Relaxed point defects in TeAl2O6 (P321)

Each is one defect in a periodic cell, named by the atoms that it adds and removes. Nearby atoms may have rearranged, and its site needn't be the most stable one. Unless it was free, the lattice is the bulk crystal's, which may come from another functional.

One interstitial F atom (Al18FO54Te9, charge -1), loosely relaxed in r2SCAN:
82
Lattice="8.2964 0 -4.35 -4.1482 7.1849 -4.35 4.1482 7.1849 4.35" pbc="T T T"
Al 5.419 4.973 -6.524
Al 1.59 7.181 -6.524
Al 5.44 9.414 -6.537
O 1.384 8.823 -5.591
O 6.956 8.777 -5.594
O 4.112 3.994 -5.54
O 0.136 6.4 -5.462
O 5.474 11.065 -5.46
O 6.836 4.125 -5.435
O 2.825 6.304 -5.413
O 5.58 6.442 -5.411
O 4.067 8.809 -5.418
Al 6.801 2.58 -4.359
Al 2.676 4.642 -4.381
Al -1.178 7.189 -4.361
Te 4.168 7.208 -4.36
Al 7.137 7.213 -4.413
Al 2.641 9.746 -4.409
Al 6.815 11.803 -4.353
Te 8.294 0.01 -4.346
O 5.739 8.048 -3.597
O 2.601 8.061 -3.59
O 4.089 5.536 -3.407
O -2.712 7.946 -3.351
O 8.225 12.759 -3.351
O 6.923 0.877 -3.35
O 2.67 3.097 -3.266
O 5.471 3.323 -3.261
O 0.114 7.983 -3.266
O 8.439 7.981 -3.262
O 6.841 10.298 -3.254
O 1.333 10.529 -3.28
O 8.266 3.191 -3.178
O -1.372 5.635 -3.159
O 1.428 5.585 -3.156
O 6.906 5.648 -3.161
O 5.549 12.749 -3.177
O 4.092 10.299 -3.132
Te 0.029 9.601 -2.253
Al 1.264 2.217 -2.175
Te 4.13 2.407 -2.249
Al 5.418 4.992 -2.177
Al 1.635 7.208 -2.218
Al 9.888 7.196 -2.167
F 4.209 7.579 -2.191
Al 5.333 9.252 -2.165
Te 8.26 9.577 -2.227
Al 1.28 12.189 -2.184
Te 0.01 4.82 -2.107
Te 8.288 4.799 -2.137
Te 4.161 11.944 -2.119
O 2.76 1.583 -1.194
O 4.107 4.027 -1.212
O 6.875 8.705 -1.213
O 1.466 8.816 -1.231
O 9.682 8.81 -1.183
O -0.013 11.205 -1.201
O 1.339 3.898 -1.088
O 6.839 4.09 -1.122
O 0.142 6.437 -1.115
O 8.424 6.402 -1.103
O 5.503 11.084 -1.108
O 2.683 11.301 -1.089
O -0.086 1.624 -1.007
O 11.083 6.318 -1.006
O 1.439 13.64 -1.003
O 2.728 6.309 -0.936
O 5.637 6.359 -0.889
O 4.163 9.039 -0.673
Al 2.671 4.646 0.013
Te 4.147 7.225 -0.001
Al 7.107 7.153 0.028
Al 2.661 9.795 0.067
O 4.06 5.601 1.031
O 2.7 3.118 1.091
O 5.596 7.889 1.072
O 8.409 7.971 1.089
O 2.775 8.06 1.053
O 1.318 10.507 1.12
O 1.399 5.582 1.198
O 6.94 5.598 1.202
O 4.105 10.408 1.26

One interstitial F atom (Al18FO54Te9, charge +1), loosely relaxed in r2SCAN:
82
Lattice="8.2964 0 -4.35 -4.1482 7.1849 -4.35 4.1482 7.1849 4.35" pbc="T T T"
Al 5.412 5.039 -6.504
Al 1.575 7.201 -6.531
Al 5.396 9.407 -6.501
O 4.054 3.977 -5.574
O 0.109 6.419 -5.473
O 1.377 8.803 -5.54
O 6.894 8.786 -5.48
O 6.818 4.127 -5.435
O 2.758 6.306 -5.369
O 4.035 8.806 -5.353
O 5.437 11.08 -5.438
O 5.547 6.465 -5.345
Al 2.604 9.764 -4.353
Al 6.77 11.898 -4.418
Te 8.284 0.033 -4.338
Al 6.831 2.614 -4.303
Al 2.59 4.64 -4.32
Al -1.194 7.206 -4.339
Te 4.097 7.193 -4.347
Al 7.074 7.17 -4.334
O 8.62 10.286 -3.641
O 6.912 0.892 -3.334
O 2.657 3.092 -3.251
O 5.435 3.316 -3.254
O 4.03 5.571 -3.349
O -2.737 7.941 -3.315
O 5.525 7.93 -3.316
O 2.751 8.068 -3.33
O 8.189 12.773 -3.337
O 1.384 5.597 -3.155
O 6.862 5.619 -3.153
O 0.103 7.993 -3.225
F 6.489 10.276 -3.234
O 4.019 10.37 -3.158
O 1.284 10.512 -3.246
O 5.544 12.764 -3.172
O 8.24 3.19 -3.142
O -1.378 5.697 -3.132
O 8.324 7.876 -3.121
Al 1.244 2.221 -2.168
Te 4.112 2.401 -2.214
Al 5.373 4.98 -2.172
Al 1.562 7.211 -2.155
Al 9.884 7.161 -2.195
Al 5.232 9.361 -2.171
Te -0.033 9.603 -2.208
Al 1.243 12.179 -2.179
Te -0.018 4.815 -2.119
Te 8.246 4.802 -2.114
Te 4.12 11.998 -2.145
Te 8.187 9.438 -2.018
O -0.118 11.281 -1.276
O 2.733 1.566 -1.187
O 4.076 4.012 -1.186
O 1.396 8.834 -1.176
O 9.715 8.81 -1.189
O 1.3 3.882 -1.1
O 6.787 4.103 -1.103
O 0.11 6.42 -1.077
O 8.382 6.397 -1.06
O 6.732 8.741 -1.127
O 5.427 11.055 -1.115
O 2.673 11.311 -1.127
O -0.107 1.64 -1.001
O 2.75 6.312 -1.007
O 5.534 6.443 -0.999
O 11.062 6.358 -1.011
O 4.008 8.774 -1.003
O 1.411 13.647 -1
Al 2.748 9.767 -0.058
Al 2.625 4.6 0.01
Te 4.096 7.162 0.021
Al 7.045 7.12 0.064
O 4.024 5.569 1.018
O 5.524 7.918 1.03
O 2.746 8.071 1.012
O 2.642 3.075 1.112
O 8.381 7.986 1.082
O 1.631 10.683 1.088
O 1.377 5.565 1.204
O 6.87 5.632 1.188
O 4.125 10.387 1.183

One interstitial F atom (Al18FO54Te9, charge +3), loosely relaxed in r2SCAN:
82
Lattice="8.2964 0 -4.35 -4.1482 7.1849 -4.35 4.1482 7.1849 4.35" pbc="T T T"
Al 5.402 5.036 -6.531
Al 5.405 9.334 -6.53
Al 1.66 7.228 -6.416
O 4.114 3.994 -5.567
O 6.798 4.073 -5.478
O 6.893 8.732 -5.535
O 1.41 8.828 -5.465
O 5.44 11.033 -5.491
O 2.774 6.274 -5.363
O 0.105 6.387 -5.414
O 5.551 6.459 -5.366
O 4.052 8.785 -5.34
Al 6.779 2.529 -4.376
Al 7.077 7.171 -4.396
Al 6.8 11.778 -4.438
Al 2.651 4.595 -4.321
Al -1.217 7.176 -4.32
Te 4.117 7.166 -4.34
Al 2.64 9.776 -4.349
O 4.044 5.519 -3.383
O -2.741 7.886 -3.352
O 8.151 12.73 -3.353
O 6.932 0.848 -3.335
O 2.674 3.007 -3.26
O 5.44 3.245 -3.262
O 5.565 7.882 -3.305
O 2.784 8.04 -3.315
O 8.245 3.097 -3.214
O 1.389 5.537 -3.175
O -1.414 5.627 -3.173
O 6.892 5.596 -3.21
O 0.111 7.957 -3.249
O 8.34 7.984 -3.214
O 6.806 10.251 -3.241
O 4.067 10.389 -3.157
O 1.306 10.506 -3.235
O 5.342 12.838 -3.235
Al 5.408 4.844 -2.332
Al 5.322 9.4 -2.32
Te 8.381 9.652 -2.322
Te 4.127 2.376 -2.156
Te 8.284 4.711 -2.246
Al 9.874 7.145 -2.225
Al 1.548 7.168 -2.202
Te -0.022 9.56 -2.229
Al 1.227 12.133 -2.173
Al 1.236 2.238 -2.131
Te -0.037 4.776 -2.147
Te 4.114 11.932 -2.004
O 8.469 6.349 -1.258
O 2.731 1.515 -1.198
O 4.082 3.998 -1.207
F 5.285 6.228 -1.197
O 1.393 8.786 -1.183
O 9.639 8.766 -1.204
O -0.068 11.18 -1.201
O 1.294 3.848 -1.122
O 6.826 4.123 -1.149
O 0.098 6.384 -1.12
O 6.768 8.917 -1.124
O 5.495 11.034 -1.122
O 2.646 11.253 -1.067
O -0.13 1.577 -1.044
O 2.728 6.288 -1.033
O 11.046 6.296 -1.037
O 4.099 8.75 -1.014
O 1.394 13.61 -1.042
O 6.59 7.808 -0.448
Al 2.628 4.56 -0.028
Te 4.015 7.16 -0.004
Te 12.411 7.162 -0.01
Al 2.656 9.741 -0.017
Al 7.939 6.668 0.34
O 4.061 5.563 0.97
O 2.715 8.068 0.997
O 1.355 10.545 1.039
O 2.669 3.053 1.089
O 1.405 5.534 1.117
O 5.464 7.857 1.1
O 6.898 5.562 1.232
O 8.589 7.989 1.214
O 4.098 10.341 1.164

One interstitial F atom (Al18FO54Te9, atomic moments summing to 0.9 μB), loosely relaxed in r2SCAN:
82
Lattice="8.2964 0 -4.35 -4.1482 7.1849 -4.35 4.1482 7.1849 4.35" pbc="T T T"
Al 5.44 9.406 -6.555
Al 5.409 4.97 -6.539
Al 1.588 7.177 -6.54
O 1.392 8.81 -5.584
O 6.953 8.76 -5.594
O 4.11 3.999 -5.524
O 6.841 4.108 -5.459
O 0.132 6.401 -5.462
O 5.475 11.055 -5.468
O 2.812 6.295 -5.414
O 5.582 6.418 -5.434
O 4.069 8.809 -5.431
Al 6.811 2.575 -4.354
Al 2.675 4.639 -4.365
Al -1.182 7.189 -4.365
Te 4.171 7.197 -4.424
Al 7.149 7.197 -4.407
Al 2.645 9.738 -4.409
Al 6.808 11.801 -4.361
O 5.715 7.996 -3.594
O 2.679 8.044 -3.538
O 6.925 0.871 -3.352
O 4.087 5.61 -3.357
O -2.712 7.931 -3.357
O 8.216 12.749 -3.359
O 2.67 3.094 -3.263
O 5.47 3.326 -3.264
O 0.135 7.972 -3.268
O 8.439 7.989 -3.253
O 1.337 10.514 -3.28
O 8.267 3.183 -3.19
O -1.372 5.621 -3.175
O 1.426 5.574 -3.167
O 6.905 5.639 -3.165
O 6.835 10.279 -3.245
O 5.541 12.748 -3.186
O 4.095 10.314 -3.129
Al 5.431 9.347 -2.25
Te 0.019 9.594 -2.263
Te 4.134 2.407 -2.249
Al 5.417 4.991 -2.175
Al 1.63 7.197 -2.229
Al 9.879 7.175 -2.164
Te 8.264 9.571 -2.195
Al 1.28 12.172 -2.172
Al 1.27 2.213 -2.149
Te 0.007 4.817 -2.123
Te 8.291 4.787 -2.147
Te 4.157 11.957 -2.116
F 4.277 7.876 -1.985
O 2.766 1.572 -1.195
O 4.105 4.021 -1.211
O 6.867 8.703 -1.214
O 1.466 8.813 -1.232
O 9.692 8.803 -1.183
O -0.016 11.186 -1.198
O 1.331 3.884 -1.108
O 6.841 4.086 -1.127
O 0.153 6.424 -1.122
O 8.422 6.396 -1.115
O 5.516 11.094 -1.125
O 2.661 11.31 -1.098
O -0.088 1.614 -1.009
O 2.772 6.322 -0.977
O 11.079 6.308 -1.012
O 1.431 13.638 -1.014
O 5.623 6.348 -0.885
O 4.169 9.181 -0.554
Al 2.662 4.626 0
Al 7.117 7.137 0.022
Te 4.147 7.193 0.037
Te 12.437 7.184 -0.004
Al 2.543 9.81 0.048
O 4.052 5.58 1.04
O 2.759 8.042 1.042
O 2.696 3.103 1.081
O 5.59 7.901 1.059
O 8.41 7.97 1.088
O 1.282 10.516 1.129
O 1.398 5.572 1.179
O 6.932 5.6 1.2
O 4.079 10.365 1.245

One interstitial F atom (Al18FO54Te9, charge +2, atomic moments summing to 0.9 μB), loosely relaxed in r2SCAN:
82
Lattice="8.2964 0 -4.35 -4.1482 7.1849 -4.35 4.1482 7.1849 4.35" pbc="T T T"
Al 5.401 5.022 -6.532
Al 5.409 9.335 -6.529
Al 1.65 7.224 -6.418
O 4.115 3.993 -5.575
O 6.8 4.068 -5.471
O 6.898 8.728 -5.54
O 1.407 8.83 -5.465
O 5.449 11.021 -5.499
O 2.77 6.275 -5.358
O 0.104 6.387 -5.409
O 5.553 6.452 -5.364
O 4.052 8.781 -5.342
Al 6.77 2.519 -4.374
Al 7.083 7.17 -4.391
Al 2.639 9.774 -4.352
Al 6.8 11.782 -4.439
Al 2.653 4.579 -4.321
Al -1.222 7.166 -4.317
Te 4.119 7.163 -4.34
O 4.048 5.515 -3.381
O 6.929 0.84 -3.327
O 2.674 3.005 -3.256
O 5.439 3.246 -3.257
O -2.741 7.888 -3.34
O 5.562 7.887 -3.311
O 2.784 8.038 -3.318
O 6.805 10.274 -3.268
O 8.143 12.733 -3.343
O 8.243 3.095 -3.207
O 1.398 5.536 -3.163
O -1.408 5.62 -3.159
O 6.894 5.597 -3.201
O 0.112 7.95 -3.246
O 8.345 7.974 -3.23
O 4.067 10.394 -3.167
O 1.311 10.507 -3.238
O 5.345 12.843 -3.234
Al 5.41 4.846 -2.317
Al 5.323 9.409 -2.316
Te 8.36 9.639 -2.331
Te 4.114 2.375 -2.157
Te 8.294 4.71 -2.244
Al 9.874 7.145 -2.233
Al 1.562 7.166 -2.185
Te -0.018 9.561 -2.236
Al 1.219 12.151 -2.174
Al 1.219 2.203 -2.148
Te -0.03 4.767 -2.141
Te 4.111 11.945 -2.022
O 2.729 1.51 -1.191
O 4.089 3.996 -1.203
F 5.293 6.225 -1.18
O 8.512 6.316 -1.249
O 1.392 8.79 -1.191
O 9.625 8.761 -1.204
O 6.795 8.965 -1.217
O -0.065 11.178 -1.204
O 1.301 3.839 -1.122
O 6.832 4.119 -1.146
O 0.104 6.379 -1.114
O 5.487 11.05 -1.128
O 2.649 11.256 -1.079
O -0.143 1.587 -1.016
O 2.754 6.308 -1.02
O 11.061 6.297 -1.044
O 4.095 8.761 -1.016
O 1.407 13.58 -0.99
O 6.636 7.83 -0.53
Al 2.642 4.576 -0.032
Te 4.044 7.188 0.04
Te 12.415 7.162 -0.007
Al 2.655 9.74 -0.024
Al 7.885 6.719 0.3
O 4.052 5.548 0.968
O 2.682 8.077 0.985
O 1.351 10.54 1.041
O 2.673 3.051 1.083
O 1.408 5.526 1.106
O 6.893 5.579 1.224
O 5.362 7.833 1.201
O 8.586 7.984 1.223
O 4.093 10.345 1.163
